Relaxed structures: Pmc21 ScAlN2(100) [wurtzite (11-20)] on P21 HfZrO4(102) [ferroelectric hafnia (210)]

2 cells of ScAlN2(100) on 1 of HfZrO4(102), with [001] along [010]; the film is strained by +2.6% and −4.0% in the plane and +1.1% along its normal. The learned potential PET-MAD placed the film on the substrate, for up to three pairs of terminations. DFT then relaxed up to 6 Å on each side of the interface, with the rest of the substrate held and the rest of the film rigid, and the same atoms of each slab alone.

The interface (24 Al, 16 Hf, 48 N, 64 O, 24 Sc and 16 Zr atoms), relaxed in r2SCAN+rVV10:
192
Lattice="5.0603 0 0 0 11.3636 0 0 0 51.2" pbc="T T F"
O 3.863 0.816 6.533
O 4.167 6.34 6.509
Hf 4.895 10.657 7.2
Zr 2.976 5.015 7.323
O 3.683 9.043 7.3
O 4.101 3.392 7.499
O 1.099 8.945 7.474
O 1.585 3.357 7.582
O 1.571 0.053 7.898
Hf 2.758 1.746 7.933
Zr 4.928 7.431 8.03
O 1.618 6.195 8.236
Zr 2.411 9.535 8.915
O 4.08 5.517 9.047
O 4.12 10.899 9.002
Hf 0.184 3.65 9.192
O 3.896 2.052 9.614
O 3.73 8.04 9.744
O 1.351 1.99 9.827
O 1.188 7.996 9.942
O 1.826 4.446 10.239
Hf 2.453 6.366 10.265
Zr 0.037 0.485 10.587
O 1.762 10.671 10.554
Zr 2.586 2.762 11.344
O 4.407 3.862 11.257
Hf 5.035 8.244 11.61
O 4.311 10.126 11.62
O 3.782 6.528 11.916
O 3.784 1.19 12.12
O 1.254 6.458 12.07
O 1.252 1.119 12.275
O 1.805 8.882 12.548
Hf 2.516 10.784 12.572
O 1.832 3.837 12.887
Zr 5.04 4.938 12.861
O 4.362 8.28 13.631
Zr 2.51 7.18 13.656
Hf 5.046 1.334 13.946
O 4.335 3.236 13.97
O 3.782 10.998 14.242
O 3.784 5.66 14.447
O 1.254 10.928 14.397
O 1.252 5.589 14.602
O 1.805 1.988 14.875
Hf 2.516 3.89 14.898
O 1.832 8.307 15.213
Zr 5.04 9.408 15.188
Zr 2.51 0.286 15.983
O 4.362 1.387 15.958
Hf 5.046 5.804 16.273
O 4.335 7.706 16.296
O 3.782 4.105 16.569
O 1.254 4.034 16.724
O 3.784 10.13 16.774
O 1.252 10.059 16.929
O 1.805 6.458 17.202
Hf 2.516 8.36 17.225
O 1.832 1.414 17.54
Zr 5.04 2.514 17.515
Zr 2.51 4.756 18.31
O 4.362 5.857 18.285
O 4.335 0.813 18.623
Hf 5.046 10.274 18.6
O 3.782 8.575 18.896
O 3.784 3.236 19.101
O 1.254 8.504 19.051
O 1.259 3.186 19.274
Hf 2.521 1.47 19.567
O 1.793 10.933 19.574
O 1.758 5.839 19.858
Zr 5.008 7.03 19.856
Zr 2.529 9.219 20.64
O 4.353 10.334 20.617
Hf 5.036 3.339 20.954
O 4.337 5.271 20.97
O 3.786 1.709 21.249
O 1.268 1.632 21.344
O 3.714 7.641 21.389
O 1.179 7.675 21.542
Hf 2.519 5.967 21.716
O 1.652 4.066 22.097
Zr 0.08 0.078 22.226
O 1.784 10.085 22.315
O 4.281 3.575 22.977
Zr 2.549 2.275 23.051
O 4.355 9.651 23.266
O 1.688 6.266 23.49
Hf 0.427 7.979 23.514
O 1.392 0.71 23.717
O 3.897 0.806 23.703
Zr 0.498 4.695 24.096
Hf 2.701 10.561 24.142
O 4.467 6.547 24.577
O 1.876 3.258 24.732
O 1.719 8.813 24.798
N 4.742 4.134 26.062
N 2.078 5.626 26.224
Al 3.875 5.816 26.2
N 4.563 9.681 26.247
N 2.178 11.209 26.198
Al 1.532 3.921 26.404
Al 1.312 9.543 26.41
Al 3.92 11.259 26.679
Sc 1.513 0.977 27.825
Sc 4.081 3.095 27.762
Sc 1.459 6.615 27.839
N 4.375 6.597 27.889
Sc 3.971 8.616 27.891
N 4.443 1.022 27.989
N 1.929 2.998 27.951
N 1.84 8.683 27.973
N 4.604 3.996 29.525
N 2.06 11.347 29.532
Al 3.935 0.083 29.617
Al 1.422 3.904 29.584
N 2.062 5.639 29.569
Al 3.931 5.746 29.556
Al 1.393 9.59 29.583
N 4.576 9.706 29.553
N 4.388 0.942 31.235
Sc 1.479 0.981 31.235
N 1.86 3.046 31.235
Sc 4.012 3.007 31.236
N 4.388 6.624 31.235
Sc 1.479 6.663 31.235
N 1.86 8.728 31.235
Sc 4.012 8.689 31.236
Al 3.944 0.075 32.915
Al 1.414 3.913 32.913
N 4.603 4.011 32.915
N 2.072 5.659 32.914
Al 3.944 5.757 32.915
Al 1.414 9.595 32.913
N 4.603 9.693 32.915
N 2.072 11.341 32.914
N 4.388 0.942 34.593
Sc 1.479 0.981 34.593
N 1.86 3.046 34.593
Sc 4.012 3.007 34.594
N 4.388 6.624 34.593
Sc 1.479 6.663 34.593
N 1.86 8.728 34.593
Sc 4.012 8.689 34.594
Al 3.944 0.075 36.273
Al 1.414 3.913 36.272
N 4.603 4.011 36.273
N 2.072 5.659 36.272
Al 3.944 5.757 36.273
Al 1.414 9.595 36.272
N 4.603 9.693 36.273
N 2.072 11.341 36.272
N 4.388 0.942 37.952
Sc 1.479 0.981 37.952
N 1.86 3.046 37.951
Sc 4.012 3.007 37.952
N 4.388 6.624 37.952
Sc 1.479 6.663 37.952
N 1.86 8.728 37.951
Sc 4.012 8.689 37.952
Al 3.944 0.075 39.631
Al 1.414 3.913 39.63
N 4.603 4.011 39.631
N 2.072 5.659 39.63
Al 3.944 5.757 39.631
Al 1.414 9.595 39.63
N 4.603 9.693 39.631
N 2.072 11.341 39.63
N 4.397 0.941 41.285
Sc 1.49 0.98 41.311
Sc 4.021 3.01 41.313
N 1.868 3.051 41.286
N 4.397 6.623 41.285
Sc 1.49 6.661 41.311
N 1.868 8.732 41.286
Sc 4.021 8.692 41.313
Al 3.984 0.107 42.984
Al 1.454 3.885 42.984
N 4.623 4.018 43.026
N 2.094 5.656 43.025
Al 3.984 5.789 42.984
Al 1.454 9.567 42.984
N 4.623 9.7 43.026
N 2.094 11.338 43.025
N 4.487 1.036 44.548
N 1.96 2.959 44.55
N 4.487 6.717 44.548
N 1.96 8.64 44.55
Sc 1.515 0.998 44.68
Sc 4.047 2.997 44.682
Sc 1.515 6.68 44.68
Sc 4.047 8.679 44.682

The strained slab of Pmc21 ScAlN2(100) [wurtzite (11-20)] alone (24 Al, 48 N and 24 Sc atoms), relaxed in r2SCAN+rVV10:
96
Lattice="5.0603 0 0 0 11.3636 0 0 0 32" pbc="T T F"
N 4.681 3.961 6.758
N 2.15 5.679 6.758
N 4.681 9.643 6.758
N 2.15 11.36 6.758
Al 1.373 4.095 7.038
Al 3.903 5.545 7.038
Al 1.373 9.777 7.038
Al 3.903 11.226 7.038
Sc 1.53 1.008 8.399
Sc 4.06 2.951 8.399
Sc 1.53 6.689 8.399
Sc 4.06 8.632 8.399
N 4.455 0.905 8.486
N 1.925 3.053 8.486
N 4.455 6.587 8.486
N 1.925 8.734 8.486
Al 3.972 0.046 10.145
Al 1.442 3.912 10.145
N 4.627 3.984 10.107
N 2.096 5.656 10.107
Al 3.972 5.728 10.145
Al 1.442 9.594 10.145
N 4.627 9.666 10.107
N 2.096 11.338 10.107
N 4.423 0.927 11.795
Sc 1.513 0.966 11.795
N 1.894 3.031 11.794
Sc 4.046 2.992 11.795
Sc 1.513 6.648 11.795
N 4.423 6.609 11.795
N 1.894 8.713 11.794
Sc 4.046 8.674 11.795
Al 3.978 0.06 13.474
Al 1.448 3.898 13.473
N 4.637 3.996 13.474
N 2.106 5.644 13.473
Al 3.978 5.742 13.474
Al 1.448 9.58 13.473
N 4.637 9.678 13.474
N 2.106 11.326 13.473
N 4.423 0.927 15.153
Sc 1.513 0.966 15.153
N 1.894 3.031 15.152
Sc 4.046 2.992 15.153
Sc 1.513 6.648 15.153
N 4.423 6.609 15.153
N 1.894 8.713 15.152
Sc 4.046 8.674 15.153
Al 3.978 0.06 16.832
Al 1.448 3.898 16.831
N 4.637 3.996 16.832
N 2.106 5.644 16.831
Al 3.978 5.742 16.832
Al 1.448 9.58 16.831
N 4.637 9.678 16.832
N 2.106 11.326 16.831
N 4.423 0.927 18.511
Sc 1.513 0.966 18.511
N 1.894 3.031 18.511
Sc 4.046 2.992 18.511
Sc 1.513 6.648 18.511
N 4.423 6.609 18.511
N 1.894 8.713 18.511
Sc 4.046 8.674 18.511
Al 3.978 0.06 20.19
Al 1.448 3.898 20.189
N 4.637 3.996 20.191
N 2.106 5.644 20.189
Al 3.978 5.742 20.19
Al 1.448 9.58 20.189
N 4.637 9.678 20.191
N 2.106 11.326 20.189
N 4.431 0.926 21.845
N 1.902 3.036 21.846
N 4.431 6.608 21.845
N 1.902 8.717 21.846
Sc 1.524 0.965 21.87
Sc 4.055 2.995 21.873
Sc 1.524 6.646 21.87
Sc 4.055 8.677 21.873
Al 4.018 0.092 23.543
Al 1.488 3.87 23.543
Al 4.018 5.774 23.543
Al 1.488 9.552 23.543
N 4.657 4.003 23.585
N 2.127 5.641 23.584
N 4.657 9.685 23.585
N 2.127 11.323 23.584
N 4.521 1.021 25.108
N 1.994 2.944 25.109
N 4.521 6.702 25.108
N 1.994 8.625 25.109
Sc 1.549 0.983 25.24
Sc 4.081 2.982 25.241
Sc 1.549 6.665 25.24
Sc 4.081 8.664 25.241

The interface (24 Al, 16 Hf, 48 N, 64 O, 24 Sc and 16 Zr atoms), relaxed in r2SCAN+rVV10:
192
Lattice="5.0603 0 0 0 11.3636 0 0 0 51.2" pbc="T T F"
O 3.863 0.816 6.591
O 4.167 6.34 6.567
Hf 4.895 10.657 7.258
Zr 2.976 5.015 7.381
O 3.683 9.043 7.358
O 1.099 8.945 7.531
O 1.585 3.357 7.64
O 4.101 3.392 7.556
O 1.571 0.053 7.955
Hf 2.758 1.746 7.991
Zr 4.928 7.431 8.088
O 1.618 6.195 8.293
Zr 2.411 9.535 8.973
O 4.08 5.517 9.105
O 4.12 10.899 9.059
Hf 0.184 3.65 9.25
O 3.896 2.052 9.672
O 3.73 8.04 9.802
O 1.351 1.99 9.885
O 1.188 7.996 10
O 1.826 4.446 10.297
Hf 2.453 6.366 10.323
Zr 0.037 0.485 10.645
O 1.762 10.671 10.612
O 4.407 3.862 11.314
Zr 2.586 2.762 11.402
Hf 5.035 8.244 11.668
O 4.311 10.126 11.678
O 3.782 6.528 11.974
O 1.254 6.458 12.128
O 3.784 1.19 12.178
O 1.252 1.119 12.333
O 1.805 8.882 12.606
Hf 2.516 10.784 12.63
O 1.832 3.837 12.944
Zr 5.04 4.938 12.919
Zr 2.51 7.18 13.714
O 4.362 8.28 13.689
Hf 5.046 1.334 14.004
O 4.335 3.236 14.027
O 3.782 10.998 14.3
O 3.784 5.66 14.505
O 1.254 10.928 14.455
O 1.252 5.589 14.66
O 1.805 1.988 14.933
Hf 2.516 3.89 14.956
Zr 5.04 9.408 15.246
O 1.832 8.307 15.271
Zr 2.51 0.286 16.041
O 4.362 1.387 16.016
Hf 5.046 5.804 16.331
O 4.335 7.706 16.354
O 3.782 4.105 16.627
O 1.254 4.034 16.782
O 3.784 10.13 16.832
O 1.252 10.059 16.987
O 1.805 6.458 17.259
Hf 2.516 8.36 17.283
O 1.832 1.414 17.598
Zr 5.04 2.514 17.573
O 4.362 5.857 18.342
Zr 2.51 4.756 18.368
O 4.335 0.813 18.681
Hf 5.046 10.274 18.657
O 3.782 8.575 18.954
O 1.254 8.504 19.108
O 3.784 3.236 19.159
O 1.263 3.196 19.338
Hf 2.509 1.475 19.601
O 1.787 10.929 19.578
Zr 5.059 6.998 19.886
O 1.863 5.864 19.952
Zr 2.485 9.259 20.692
O 4.289 10.348 20.692
O 4.409 5.278 21.027
Hf 0.007 3.356 21.058
O 3.782 1.697 21.275
O 1.262 1.603 21.394
O 3.78 7.701 21.477
O 1.226 7.691 21.565
Hf 2.619 5.996 21.88
O 1.772 4.099 22.16
O 1.582 10.233 22.233
Zr 4.978 0.126 22.284
Zr 2.576 2.217 23.03
O 4.48 3.358 23.075
Hf 5.054 7.821 23.28
O 1.558 6.344 23.529
O 4.059 9.609 23.506
O 3.655 0.65 23.78
O 4.118 6.061 23.833
O 1.147 0.794 23.874
Zr 0.768 4.68 24.184
Hf 2.257 10.437 24.218
O 1.311 8.703 24.537
O 2.07 3.216 24.689
N 1.439 5.559 26.104
Sc 3.636 5.738 26.073
Sc 4.277 11.344 26.11
Sc 1.53 1.874 26.164
N 2.054 11.119 26.216
Sc 1.192 7.664 26.279
N 4.185 7.591 26.391
N 4.556 1.842 26.534
N 4.364 4.67 27.74
N 1.971 2.995 27.808
Al 1.183 4.707 27.816
N 4.574 10.293 27.822
Al 3.851 2.892 27.905
N 1.937 8.64 27.912
Al 3.804 8.574 27.929
Al 1.397 10.398 27.907
Sc 3.937 0.017 29.484
Sc 1.369 2.033 29.524
N 1.689 5.602 29.479
Sc 3.853 5.66 29.484
N 1.782 11.331 29.532
N 4.287 2.084 29.594
Sc 1.321 7.667 29.582
N 4.249 7.723 29.595
Al 3.8 2.956 31.205
N 1.928 3.054 31.206
N 4.458 4.702 31.205
Al 1.27 4.8 31.206
Al 3.8 8.638 31.205
N 1.928 8.736 31.206
N 4.458 10.384 31.205
Al 1.27 10.482 31.206
Sc 3.865 0.024 32.884
Sc 1.337 2.05 32.885
N 4.246 2.089 32.884
N 1.714 5.667 32.884
Sc 3.865 5.706 32.884
Sc 1.337 7.732 32.885
N 4.246 7.771 32.884
N 1.714 11.348 32.884
Al 3.8 2.956 34.563
N 1.928 3.054 34.564
N 4.458 4.702 34.563
Al 1.27 4.8 34.564
Al 3.8 8.638 34.563
N 1.928 8.736 34.564
N 4.458 10.384 34.563
Al 1.27 10.482 34.564
Sc 3.865 0.024 36.243
Sc 1.337 2.05 36.243
N 4.246 2.089 36.242
N 1.714 5.667 36.243
Sc 3.865 5.706 36.243
Sc 1.337 7.732 36.243
N 4.246 7.771 36.242
N 1.714 11.348 36.243
Al 3.8 2.956 37.921
N 1.928 3.054 37.922
N 4.458 4.702 37.921
Al 1.27 4.8 37.922
Al 3.8 8.638 37.921
N 1.928 8.736 37.922
N 4.458 10.384 37.921
Al 1.27 10.482 37.922
Sc 3.865 0.024 39.601
Sc 1.337 2.05 39.601
N 4.246 2.089 39.6
N 1.714 5.667 39.601
Sc 3.865 5.706 39.601
Sc 1.337 7.732 39.601
N 4.246 7.771 39.6
N 1.714 11.348 39.601
Al 3.801 2.968 41.244
Al 1.271 4.788 41.245
Al 3.801 8.65 41.244
Al 1.271 10.469 41.245
N 1.929 3.045 41.295
N 4.459 4.711 41.295
N 1.929 8.727 41.295
N 4.459 10.393 41.295
N 4.277 2.111 42.909
N 1.747 5.647 42.909
N 4.277 7.793 42.909
N 1.747 11.329 42.909
Sc 3.878 0.063 42.995
Sc 1.349 2.012 42.996
Sc 3.878 5.745 42.995
Sc 1.349 7.694 42.996
Al 3.725 3.163 44.336
Al 1.195 4.595 44.336
Al 3.725 8.845 44.336
Al 1.195 10.277 44.336
N 1.975 3.017 44.639
N 4.505 4.741 44.638
N 1.975 8.699 44.639
N 4.505 10.423 44.638

The strained slab of Pmc21 ScAlN2(100) [wurtzite (11-20)] alone (24 Al, 48 N and 24 Sc atoms), relaxed in r2SCAN+rVV10:
96
Lattice="5.0603 0 0 0 11.3636 0 0 0 32" pbc="T T F"
Sc 3.905 0.032 6.773
Sc 1.375 2.043 6.773
Sc 3.904 5.717 6.772
Sc 1.374 7.729 6.774
N 1.832 0.086 6.911
N 4.362 1.989 6.911
N 1.831 5.771 6.911
N 4.361 7.675 6.911
N 1.95 3.063 8.42
N 4.479 4.699 8.42
N 1.949 8.744 8.423
N 4.48 10.38 8.422
Al 3.837 2.933 8.466
Al 1.306 4.828 8.466
Al 3.836 8.615 8.468
Al 1.307 10.51 8.468
Sc 3.885 0.029 10.123
Sc 1.355 2.053 10.123
Sc 3.885 5.709 10.122
Sc 1.355 7.734 10.124
N 4.267 2.095 10.155
N 1.736 5.667 10.155
N 4.267 7.775 10.156
N 1.737 11.35 10.156
Al 3.803 2.959 11.809
N 1.931 3.058 11.81
N 4.461 4.705 11.809
Al 1.273 4.803 11.81
Al 3.803 8.641 11.809
N 1.931 8.739 11.81
N 4.461 10.387 11.809
Al 1.273 10.485 11.81
Sc 3.868 0.027 13.489
Sc 1.34 2.054 13.489
N 4.249 2.093 13.489
N 1.717 5.67 13.489
Sc 3.868 5.709 13.489
Sc 1.34 7.735 13.489
N 4.249 7.775 13.489
N 1.717 11.352 13.489
Al 3.803 2.959 15.167
N 1.931 3.058 15.169
N 4.461 4.705 15.167
Al 1.273 4.803 15.168
Al 3.803 8.641 15.167
N 1.931 8.739 15.169
N 4.461 10.387 15.167
Al 1.273 10.485 15.168
Sc 3.868 0.027 16.847
Sc 1.34 2.054 16.847
N 4.249 2.093 16.847
N 1.717 5.67 16.847
Sc 3.868 5.709 16.847
Sc 1.34 7.735 16.847
N 4.249 7.775 16.847
N 1.717 11.352 16.847
Al 3.803 2.959 18.525
N 1.931 3.058 18.527
N 4.461 4.705 18.525
Al 1.273 4.803 18.526
Al 3.803 8.641 18.525
N 1.931 8.739 18.527
N 4.461 10.387 18.525
Al 1.273 10.485 18.526
Sc 3.868 0.027 20.205
Sc 1.34 2.054 20.206
N 4.249 2.093 20.205
N 1.717 5.67 20.205
Sc 3.868 5.709 20.205
Sc 1.34 7.735 20.206
N 4.249 7.775 20.205
N 1.717 11.352 20.205
Al 3.804 2.972 21.849
Al 1.274 4.791 21.849
Al 3.804 8.653 21.849
Al 1.274 10.473 21.849
N 1.932 3.048 21.9
N 4.462 4.715 21.899
N 1.932 8.73 21.9
N 4.462 10.396 21.899
N 4.28 2.115 23.513
N 1.75 5.651 23.513
N 4.28 7.796 23.513
N 1.75 11.332 23.513
Sc 3.881 0.067 23.599
Sc 1.352 2.016 23.601
Sc 3.881 5.749 23.599
Sc 1.352 7.698 23.601
Al 3.728 3.167 24.941
Al 1.198 4.598 24.94
Al 3.728 8.848 24.941
Al 1.198 10.28 24.94
N 1.978 3.02 25.243
N 4.508 4.744 25.243
N 1.978 8.702 25.243
N 4.508 10.426 25.243
